Relaxed crystal structures

HfBiH (P4/nmm), relaxed in rev-vdW-DF2:
{"group": "P4/nmm", "origin": 2, "cell": {"a": 3.755, "c": 7.848}, "sites": [["Hf", "2c", 0.25, 0.25, 0.1064], ["Bi", "2c", 0.25, 0.25, 0.6836], ["H", "2a", 0.75, 0.25, 0]]}

HfH2 (I4/mmm), relaxed in rev-vdW-DF2:
{"group": "I4/mmm", "cell": {"a": 3.475, "c": 4.29}, "sites": [["Hf", "2a", 0, 0, 0], ["H", "4d", 0, 0.5, 0.25]]}

HfBe2H (P-6m2), relaxed in rev-vdW-DF2:
{"group": "P-6m2", "cell": {"a": 3.707, "c": 3.295}, "sites": [["Hf", "1a", 0, 0, 0], ["Be", "1d", "1/3", "2/3", 0.5], ["Be", "1f", "2/3", "1/3", 0.5], ["H", "1c", "1/3", "2/3", 0]]}

HfBH (R-3m), relaxed in rev-vdW-DF2:
{"group": "R-3m", "cell": {"a": 3.179, "c": 19.025}, "sites": [["Hf", "6c", 0, 0, 0.0892], ["B", "6c", 0, 0, 0.3353], ["H", "6c", 0, 0, 0.1962]]}

MgHfH4 (P4/mmm), relaxed in rev-vdW-DF2:
{"group": "P4/mmm", "cell": {"a": 3.247, "c": 4.886}, "sites": [["Hf", "1a", 0, 0, 0], ["Mg", "1d", 0.5, 0.5, 0.5], ["H", "4i", 0, 0.5, 0.2502]]}

HfBe2H2 (P6/mmm), relaxed in rev-vdW-DF2:
{"group": "P6/mmm", "cell": {"a": 3.688, "c": 3.407}, "sites": [["Hf", "1a", 0, 0, 0], ["Be", "2d", "1/3", "2/3", 0.5], ["H", "2c", "1/3", "2/3", 0]]}

Hf2B2Bi (P-6m2), relaxed in rev-vdW-DF2:
{"group": "P-6m2", "cell": {"a": 3.286, "c": 8.109}, "sites": [["Hf", "2g", 0, 0, 0.2009], ["B", "1c", "1/3", "2/3", 0], ["B", "1e", "2/3", "1/3", 0], ["Bi", "1d", "1/3", "2/3", 0.5]]}

Hf2Bi (I4/mmm), relaxed in rev-vdW-DF2:
{"group": "I4/mmm", "cell": {"a": 4.302, "c": 15.203}, "sites": [["Hf", "4c", 0, 0.5, 0], ["Hf", "4e", 0, 0, 0.3446], ["Bi", "4e", 0, 0, 0.1484]]}

Hf2BiH2 (P-3m1), relaxed in rev-vdW-DF2:
{"group": "P-3m1", "cell": {"a": 3.68, "c": 6.518}, "sites": [["Hf", "2d", "1/3", "2/3", 0.1684], ["H", "2d", "1/3", "2/3", 0.8642], ["Bi", "1b", 0, 0, 0.5]]}

Hf2PbH2 (P-3m1), relaxed in rev-vdW-DF2:
{"group": "P-3m1", "cell": {"a": 3.605, "c": 6.62}, "sites": [["Hf", "2d", "1/3", "2/3", 0.1715], ["H", "2d", "1/3", "2/3", 0.8726], ["Pb", "1b", 0, 0, 0.5]]}

Hf2PbH2 (P-3m1), relaxed in rev-vdW-DF2:
{"group": "P-3m1", "cell": {"a": 3.278, "c": 7.829}, "sites": [["Hf", "2d", "1/3", "2/3", 0.1833], ["H", "2d", "1/3", "2/3", 0.9182], ["Pb", "1b", 0, 0, 0.5]]}

Hf2BiH2 (P-3m1), relaxed in rev-vdW-DF2:
{"group": "P-3m1", "cell": {"a": 3.355, "c": 7.612}, "sites": [["Hf", "2d", "1/3", "2/3", 0.1836], ["H", "2d", "1/3", "2/3", 0.9124], ["Bi", "1b", 0, 0, 0.5]]}

Hf2B2H (P-6m2), relaxed in rev-vdW-DF2:
{"group": "P-6m2", "cell": {"a": 3.152, "c": 6.332}, "sites": [["Hf", "2g", 0, 0, 0.2634], ["B", "1c", "1/3", "2/3", 0], ["B", "1e", "2/3", "1/3", 0], ["H", "1d", "1/3", "2/3", 0.5]]}
